Relaxed structures from a DFT study of gaseous IrCp(CO)(N2); name: carbonyl(cyclopentadienyl)(dinitrogen)iridium

They can include metastable forms and fragments. An ion may have rearranged or come apart. Learned potentials proposed many of the starting structures.

The neutral form of IrCp(CO)(N2) (6 C, 5 H, 1 Ir, 2 N and 1 O atoms, singlet), relaxed in ωB97X-D3(BJ):
15
pbc="F F F"
Ir -0.165 0.537 -0.59
C 1.13 -1.094 0.013
C 1.271 -0.102 1.053
C -0.004 0.06 1.642
C -0.915 -0.888 1.037
C -0.207 -1.639 0.071
H 1.938 -1.471 -0.614
H 2.179 0.443 1.306
H -0.258 0.763 2.435
H -1.964 -1.013 1.302
H -0.602 -2.447 -0.542
C 0.487 0.973 -2.263
O 0.909 1.23 -3.304
N -1.513 1.934 -0.744
N -2.287 2.715 -0.801

The cation of IrCp(CO)(N2) (6 C, 5 H, 1 Ir, 2 N and 1 O atoms, charge +1, doublet), relaxed in ωB97X-D3(BJ):
15
pbc="F F F"
Ir 0.403 0.46 -0.493
C -0.423 -1.609 -0.344
C -1.482 -0.661 -0.196
C -1.238 0.12 0.989
C 0.012 -0.29 1.53
C 0.539 -1.34 0.685
H -0.327 -2.352 -1.136
H -2.358 -0.581 -0.841
H -1.878 0.912 1.381
H 0.491 0.115 2.422
H 1.467 -1.887 0.851
C 2.224 1.079 -0.372
O 3.3 1.4 -0.238
N -0.19 1.928 -1.778
N -0.54 2.706 -2.461

The anion of IrCp(CO)(N2) (6 C, 5 H, 1 Ir, 2 N and 1 O atoms, charge -1, doublet), relaxed in ωB97X-D3(BJ):
15
pbc="F F F"
Ir 0.615 0.415 -0.841
C 1.15 -1.437 0.351
C 1.17 -0.357 1.286
C -0.155 0.19 1.328
C -1.012 -0.586 0.488
C -0.194 -1.574 -0.148
H 1.996 -2.072 0.088
H 2.031 -0.007 1.855
H -0.465 1.042 1.936
H -2.083 -0.444 0.346
H -0.54 -2.335 -0.848
C 1.118 0.738 -2.54
O 1.448 0.949 -3.658
N -2.189 3.05 0.456
N -2.892 2.429 -0.101
